Relaxed structures: P-421m BaSe3(001) on Fm-3m SrO(100)

1 cell of BaSe3(001) on 4 of SrO(100), with [100] along [011]; the film is strained by −0.4% and −0.4% in the plane and +0.5% along its normal. The learned potential PET-MAD placed the film on the substrate, for up to three pairs of terminations. DFT then relaxed up to 6 Å on each side of the interface, with the rest of the substrate held and the rest of the film rigid, and the same atoms of each slab alone.

The interface (12 Ba, 28 O, 36 Se and 28 Sr atoms), relaxed in r2SCAN+rVV10:
104
Lattice="7.2816 0 0 0 7.2816 0 0 0 57.6" pbc="T T F"
Sr 0 0 7.095
Sr 3.64 0 7.095
Sr 0 3.641 7.095
Sr 3.64 3.641 7.095
O 1.819 1.816 7.166
O 5.46 1.816 7.166
O 1.819 5.457 7.166
O 5.46 5.457 7.166
O 3.639 0.001 9.647
O 7.28 0.001 9.647
Sr 1.821 1.822 9.645
Sr 5.462 1.822 9.645
O 3.639 3.642 9.647
O 7.28 3.642 9.647
Sr 1.821 5.463 9.645
Sr 5.462 5.463 9.645
Sr 0 0 12.227
Sr 3.641 0 12.227
O 1.82 1.82 12.227
O 5.461 1.82 12.227
Sr 0 3.641 12.227
Sr 3.641 3.641 12.227
O 1.82 5.461 12.227
O 5.461 5.461 12.227
O 0 0 14.801
O 3.641 0 14.801
Sr 1.82 1.82 14.801
Sr 5.461 1.82 14.801
O 0 3.641 14.801
O 3.641 3.641 14.801
Sr 1.82 5.461 14.801
Sr 5.461 5.461 14.801
Sr 0 0 17.375
Sr 3.641 0 17.375
O 1.82 1.82 17.375
O 5.461 1.82 17.375
Sr 0 3.641 17.375
Sr 3.641 3.641 17.375
O 1.82 5.461 17.375
O 5.461 5.461 17.375
Sr 1.821 1.821 19.943
Sr 5.461 5.461 19.943
O 0 0 19.97
O 3.641 0 19.992
Sr 5.461 1.821 19.957
O 0 3.641 19.992
O 3.641 3.641 19.964
Sr 1.821 5.461 19.957
O 1.779 1.779 22.438
O 5.473 1.808 22.423
O 1.809 5.473 22.423
O 5.502 5.502 22.439
Sr 0 0 22.505
Sr 3.641 0 22.542
Sr 0 3.641 22.542
Sr 3.641 3.641 22.522
Se 2.328 2.324 25.028
Se 4.957 4.951 25.03
Se 3.643 3.636 26.719
Ba 0.003 3.636 27.086
Ba 3.645 7.28 27.085
Se 0.001 -0.001 27.901
Se 5.864 1.416 29.166
Se 1.421 5.862 29.162
Se 2.229 2.224 29.405
Se 5.056 5.054 29.404
Se 3.643 3.639 30.713
Ba 0.001 3.637 31.421
Ba 3.642 7.279 31.423
Se 0.001 0 32.169
Se 5.887 1.42 33.484
Se 1.395 5.859 33.485
Se 2.221 2.244 33.605
Se 5.064 5.034 33.606
Se 3.643 3.64 34.922
Ba 0.001 3.637 35.669
Ba 3.642 7.279 35.671
Se 0.001 0 36.418
Se 5.887 1.42 37.733
Se 1.395 5.859 37.734
Se 2.221 2.244 37.854
Se 5.064 5.034 37.854
Se 3.643 3.64 39.171
Ba 0.001 3.637 39.917
Ba 3.642 7.279 39.92
Se 0.001 0 40.666
Se 5.887 1.42 41.981
Se 1.395 5.859 41.982
Se 2.221 2.244 42.102
Se 5.064 5.034 42.102
Se 3.643 3.64 43.419
Ba 0.001 3.637 44.166
Ba 3.642 7.279 44.168
Se 0.001 0 44.915
Se 5.859 1.417 46.209
Se 1.419 5.861 46.213
Se 2.207 2.201 46.366
Se 5.074 5.074 46.361
Se 3.636 3.645 47.599
Ba 3.634 0 48.466
Ba 7.276 3.632 48.459
Se 7.279 7.27 49.016
Se 5.92 1.357 50.397
Se 1.362 5.903 50.397

The strained slab of P-421m BaSe3(001) alone (12 Ba and 36 Se atoms), relaxed in r2SCAN+rVV10:
48
Lattice="7.2816 0 0 0 7.2816 0 0 0 38.4" pbc="T T F"
Se 2.267 2.27 6.615
Se 5.003 5.003 6.618
Se 3.635 3.635 7.999
Ba 3.641 0.001 8.506
Ba 0 3.64 8.508
Se 0.002 7.279 9.335
Se 5.864 1.413 10.592
Se 1.418 5.86 10.594
Se 2.241 2.235 10.806
Se 5.038 5.036 10.803
Se 3.639 3.637 12.133
Ba 7.28 3.633 12.827
Ba 3.64 7.275 12.83
Se 7.281 7.277 13.576
Se 5.884 1.416 14.891
Se 1.393 5.855 14.892
Se 2.219 2.24 15.012
Se 5.062 5.03 15.012
Se 3.641 3.636 16.329
Ba 7.28 3.633 17.076
Ba 3.64 7.275 17.078
Se 7.281 7.277 17.824
Se 5.884 1.416 19.139
Se 1.393 5.855 19.14
Se 2.219 2.24 19.26
Se 5.062 5.03 19.261
Se 3.641 3.636 20.577
Ba 7.28 3.633 21.324
Ba 3.64 7.275 21.326
Se 7.281 7.277 22.073
Se 5.884 1.416 23.388
Se 1.393 5.855 23.389
Se 2.219 2.24 23.509
Se 5.062 5.03 23.509
Se 3.641 3.636 24.826
Ba 7.28 3.633 25.572
Ba 3.64 7.275 25.575
Se 7.281 7.277 26.321
Se 5.857 1.412 27.615
Se 1.416 5.856 27.619
Se 2.204 2.196 27.773
Se 5.072 5.069 27.768
Se 3.634 3.64 29.005
Ba 7.274 3.627 29.865
Ba 3.631 7.277 29.872
Se 7.277 7.265 30.423
Se 5.918 1.352 31.804
Se 1.359 5.898 31.803
